Relaxed structures from a DFT study of these cases:
- rutile TiO2 with 4 interstitial H and 1 Ti vacancy in 16 formula units; lowest arrangement found, stress-free
- anatase TiO2 with 4 interstitial H and 1 Ti vacancy in 16 formula units; lowest arrangement found, stress-free

They can include metastable forms, forms that only their symmetry keeps from distorting, and reference structures, such as a clean host or a free molecule. Many lattices were held, and may come from another functional. Learned potentials proposed many of the starting structures, and made any amorphous part.

A crystal, started in the rutile structure (4 H, 32 O and 15 Ti atoms), loosely relaxed in PBEsol with the lattice free:
51
Lattice="4.6173 4.6192 5.8878 4.6153 4.5969 -5.869 -4.6386 4.6183 -5.8706" pbc="T T T"
O 0.868 8.283 -10.267
Ti 0.052 9.153 -8.835
O 1.364 10.585 -8.794
Ti 2.35 6.853 -7.378
O 0.858 8.294 -7.329
Ti 0.024 4.681 -5.879
O -3.212 5.965 -5.896
O 1.385 5.976 -5.861
Ti 0.068 9.273 -5.893
O 3.2 12.389 -5.882
O -1.425 7.768 -5.846
O 3.157 7.841 -5.842
O 1.398 10.583 -5.843
O 0.908 3.668 -4.403
O -0.909 5.466 -4.404
O 3.716 5.474 -4.403
Ti 2.411 6.88 -4.42
O 0.848 8.194 -4.435
O 5.516 8.277 -4.402
O 3.728 10.111 -4.387
H 0.097 7.794 -3.92
O -1.403 7.727 -2.96
O -1.425 3.195 -2.945
O 3.198 3.202 -2.944
Ti -0.016 4.614 -2.944
O 1.389 6 -2.929
O 3.213 7.789 -2.931
Ti 4.617 9.26 -2.928
O 1.479 10.607 -2.916
O 6.027 10.593 -2.925
H 1.325 9.635 -2.839
H 0.129 7.924 -2.04
O 0.901 3.678 -1.459
O -0.909 5.486 -1.478
Ti 2.372 6.826 -1.485
Ti 6.92 6.976 -1.517
O 0.877 8.243 -1.467
O 5.529 8.285 -1.461
O 3.73 10.103 -1.462
Ti 2.332 2.397 -1.444
O 3.709 5.463 -1.447
Ti -0.019 0.095 -0.106
Ti -0.022 4.672 -0.005
O 1.37 6.008 -0.007
O 3.186 7.794 -0.007
O 3.601 5.481 1.409
Ti 2.28 6.998 1.425
Ti 6.928 6.978 1.447
Ti 2.238 2.312 1.463
H 3.439 4.884 2.182
O 3.635 5.568 4.553

A crystal, started in the rutile structure (4 H, 32 O and 15 Ti atoms), loosely relaxed in PBEsol with the lattice free:
51
Lattice="4.6298 4.5978 5.8715 4.5988 4.65 -5.8881 -4.6219 4.6421 -5.912" pbc="T T T"
O 0.77 8.384 -10.276
Ti 2.242 7.037 -7.373
O 0.838 8.446 -7.374
H -1.077 7.193 -6.57
Ti 4.532 4.766 -5.914
O 1.319 6.13 -5.888
O -1.321 7.872 -5.872
O 3.151 7.926 -5.9
Ti 0.039 4.639 -5.836
Ti 2.349 11.561 -4.456
O 0.813 3.807 -4.394
O -0.976 5.597 -4.439
O 3.642 5.643 -4.408
Ti 2.304 7.003 -4.431
O 5.471 8.424 -4.445
O 0.897 8.48 -4.406
O 3.643 10.231 -4.391
O -1.485 3.277 -2.954
O 3.078 3.436 -2.969
Ti -0.12 4.762 -2.969
O 1.333 6.125 -2.955
Ti 4.621 9.319 -3.003
Ti 4.633 4.708 -2.944
O 5.957 6.116 -2.933
O 3.163 7.914 -2.935
O 5.947 10.705 -2.933
H 0.932 2.225 -2.3
H 2.38 3.702 -2.304
O 0.81 3.823 -1.545
O -0.981 5.6 -1.463
O 3.65 5.602 -1.459
Ti 2.259 6.999 -1.508
Ti 6.901 7.04 -1.503
O 0.852 8.411 -1.492
O 5.464 8.418 -1.486
H 2.657 10.134 -1.515
O 3.641 10.211 -1.468
Ti 0.036 4.609 -0.114
Ti 4.583 4.786 0.002
O 1.339 6.083 -0.022
O 5.96 6.124 0.022
O 3.142 7.892 0.004
O 7.747 7.9 0.02
O 1.315 1.361 0.13
Ti 2.197 2.292 1.356
Ti 2.247 6.997 1.422
O 3.603 5.531 1.453
Ti 4.549 4.574 2.903
O 5.858 6.122 2.925
O 3.164 3.254 2.966
O 3.665 5.579 4.422

A crystal, started in the rutile structure (4 H, 32 O and 15 Ti atoms), loosely relaxed in PBEsol with the lattice free:
51
Lattice="4.6025 4.6328 5.8681 4.6334 4.624 -5.8852 -4.5873 4.6088 -5.8613" pbc="T T T"
Ti 0.024 9.2 -11.691
O 1.016 8.391 -10.287
O -1.268 7.903 -8.897
Ti 2.343 6.942 -7.281
O 0.961 8.352 -7.313
H -1.037 7.125 -6.501
Ti -0.016 4.635 -5.882
O 1.448 6.047 -5.859
O 3.268 7.862 -5.864
O 1.467 10.661 -5.855
O 3.258 12.463 -5.851
O -1.292 7.829 -5.844
Ti 0.128 9.295 -5.783
Ti 4.555 9.329 -5.805
O 0.927 3.725 -4.358
O -0.88 5.526 -4.396
O 3.726 5.549 -4.395
O 0.949 8.333 -4.384
O 5.582 8.392 -4.408
O 3.764 10.18 -4.368
Ti 2.347 6.91 -4.344
Ti -0.051 4.649 -2.954
O -1.356 3.23 -2.898
Ti 4.595 4.63 -2.868
O 1.435 6.04 -2.908
O 6.056 6.068 -2.943
O -1.37 7.832 -2.911
O 3.249 7.858 -2.918
Ti 4.635 9.285 -2.874
O 1.488 10.545 -2.933
O 6.063 10.691 -2.933
H 2.161 10.345 -2.224
O 3.728 5.541 -1.454
O 5.568 8.355 -1.454
O 0.946 3.747 -1.406
H 1.929 3.845 -1.36
O -0.879 5.534 -1.446
Ti 6.898 6.938 -1.411
Ti 2.325 6.953 -1.427
O 0.936 8.353 -1.44
O 3.782 10.132 -1.45
H 1.032 2.176 -0.63
O 1.295 1.478 0.042
O 1.431 6.062 0.027
O 3.255 7.844 0.015
Ti 2.241 2.385 1.524
O 3.748 5.542 1.487
Ti 2.294 6.966 1.511
Ti 6.941 7.088 1.607
Ti 4.557 4.595 2.978
O 3.716 5.542 4.417

A crystal, started in the rutile structure (4 H, 32 O and 15 Ti atoms), loosely relaxed in PBEsol with the lattice free:
51
Lattice="4.6144 4.6212 5.8487 4.6426 4.6689 -5.908 -4.5795 4.6339 -5.8859" pbc="T T T"
O 1.047 8.402 -10.307
O -1.224 7.971 -8.937
O 1.526 10.731 -8.877
Ti 0.066 9.249 -8.794
Ti 2.446 7.051 -7.388
O 1.034 8.414 -7.357
Ti 2.356 11.558 -7.439
H -0.939 7.205 -6.569
Ti -4.465 4.718 -5.897
Ti 0.102 4.712 -5.93
O 1.493 6.102 -5.892
O -1.201 7.883 -5.889
O 3.33 7.905 -5.906
Ti 4.683 9.414 -5.87
O 1.546 10.74 -5.913
O 3.35 12.533 -5.941
O -3.15 5.992 -5.779
Ti 0.204 9.399 -5.827
Ti 2.473 6.962 -4.454
O 5.631 8.432 -4.473
O 0.985 3.754 -4.397
O -0.804 5.571 -4.439
O 3.794 5.601 -4.429
O 1.055 8.443 -4.393
O 3.793 10.209 -4.422
Ti 0.067 4.765 -3.017
O 1.489 6.076 -2.955
O 3.317 7.879 -2.952
Ti -0.034 9.122 -2.96
O 6.128 10.723 -2.984
O -1.299 3.237 -2.923
O -1.313 7.829 -2.947
Ti 4.765 9.375 -2.937
O 1.532 10.74 -2.805
H 1.139 2.258 -2.2
H 2.306 10.403 -2.245
O 1.004 3.74 -1.496
O -0.827 5.533 -1.481
O 3.797 5.573 -1.469
Ti 2.444 7.005 -1.522
O 1.008 8.377 -1.498
O 5.637 8.39 -1.509
O 3.836 10.154 -1.514
H 1.981 3.852 -1.383
O 1.481 6.051 -0.018
O 3.309 7.866 -0.021
Ti 2.24 2.332 1.346
Ti 2.359 7.034 1.42
Ti 7.114 7.185 1.399
O 3.804 5.545 1.472
O 3.78 5.541 4.387

A crystal, started in the rutile structure (Ti15H4O32), relaxed in PBEsol with the lattice free:
{"group": "Cm", "cell": {"a": 11.741, "b": 13.085, "c": 8.705, "beta": 131.51}, "sites": [["H", "4b", 0.1172, 0.0791, 0.8762], ["H", "4b", 0.3897, 0.0791, 0.1375], ["O", "2a", 0.0917, 0, 0.6959], ["O", "2a", 0.1018, 0.5, 0.7062], ["O", "2a", 0.1547, 0.5, 0.3122], ["O", "2a", 0.1575, 0, 0.3066], ["O", "2a", 0.3494, 0, 0.7069], ["O", "2a", 0.3522, 0.5, 0.7013], ["O", "2a", 0.405, 0.5, 0.3074], ["O", "2a", 0.4153, 0, 0.3179], ["O", "4b", 0.1031, 0.2427, 0.2023], ["O", "4b", 0.1132, 0.1028, 0.9822], ["O", "4b", 0.1266, 0.1511, 0.5062], ["O", "4b", 0.1285, 0.4035, 0.0092], ["O", "4b", 0.1301, 0.346, 0.507], ["O", "4b", 0.1566, 0.2508, 0.8115], ["O", "4b", 0.3499, 0.2508, 0.2018], ["O", "4b", 0.3769, 0.3461, 0.5066], ["O", "4b", 0.3783, 0.4035, 0.0043], ["O", "4b", 0.3801, 0.1511, 0.5073], ["O", "4b", 0.3936, 0.1028, 0.0314], ["O", "4b", 0.4037, 0.2427, 0.8114], ["Ti", "2a", 0.0128, 0, 0.0225], ["Ti", "2a", 0.1293, 0, 0.526], ["Ti", "2a", 0.1397, 0.5, 0.5224], ["Ti", "2a", 0.2534, 0.5, 0.007], ["Ti", "2a", 0.3669, 0.5, 0.4913], ["Ti", "2a", 0.3773, 0, 0.4875], ["Ti", "2a", 0.4938, 0, 0.9909], ["Ti", "4b", 0.001, 0.25, 0.5064], ["Ti", "4b", 0.1325, 0.2549, 0.0162], ["Ti", "4b", 0.2511, 0.2473, 0.5065], ["Ti", "4b", 0.3731, 0.255, 0.9967]]}

A crystal, started in the rutile structure (Ti15H4O32), relaxed in r2SCAN+rVV10 with the lattice free:
{"group": "C2/m", "cell": {"a": 11.773, "b": 13.087, "c": 8.718, "beta": 131.73}, "sites": [["H", "8j", 0.1319, 0.0807, 0.1234], ["O", "4i", 0.0964, 0, 0.7008], ["O", "4i", 0.0992, 0.5, 0.6953], ["O", "4i", 0.1507, 0.5, 0.2996], ["O", "4i", 0.1618, 0, 0.3129], ["O", "8j", 0.097, 0.2512, 0.1951], ["O", "8j", 0.1235, 0.3462, 0.4997], ["O", "8j", 0.1253, 0.4036, 0.9977], ["O", "8j", 0.1266, 0.1513, 0.5006], ["O", "8j", 0.1375, 0.103, 0.0207], ["O", "8j", 0.1506, 0.2433, 0.8047], ["Ti", "2b", 0, 0.5, 0], ["Ti", "4f", 0.25, 0.25, 0.5], ["Ti", "4h", 0, 0.2475, 0.5], ["Ti", "4i", 0.1157, 0.5, 0.4874], ["Ti", "4i", 0.1241, 0, 0.482], ["Ti", "4i", 0.2408, 0, 0.986], ["Ti", "8j", 0.1204, 0.2559, 0.9904]]}

A crystal, started in the rutile structure (Ti15H4O32), relaxed in LDA with the lattice free:
{"group": "C2/m", "cell": {"a": 11.651, "b": 12.957, "c": 8.622, "beta": 131.56}, "sites": [["H", "8j", 0.1351, 0.0774, 0.1331], ["O", "4i", 0.0968, 0, 0.6997], ["O", "4i", 0.0991, 0.5, 0.6954], ["O", "4i", 0.1525, 0.5, 0.3012], ["O", "4i", 0.1607, 0, 0.3078], ["O", "8j", 0.0969, 0.2507, 0.1958], ["O", "8j", 0.1235, 0.3464, 0.5], ["O", "8j", 0.1246, 0.4032, 0.997], ["O", "8j", 0.1265, 0.1508, 0.5001], ["O", "8j", 0.1401, 0.1024, 0.0263], ["O", "8j", 0.1504, 0.2423, 0.8042], ["Ti", "2b", 0, 0.5, 0], ["Ti", "4f", 0.25, 0.25, 0.5], ["Ti", "4h", 0, 0.2474, 0.5], ["Ti", "4i", 0.1144, 0.5, 0.4851], ["Ti", "4i", 0.1226, 0, 0.4803], ["Ti", "4i", 0.2414, 0, 0.9868], ["Ti", "8j", 0.1217, 0.2544, 0.9931]]}
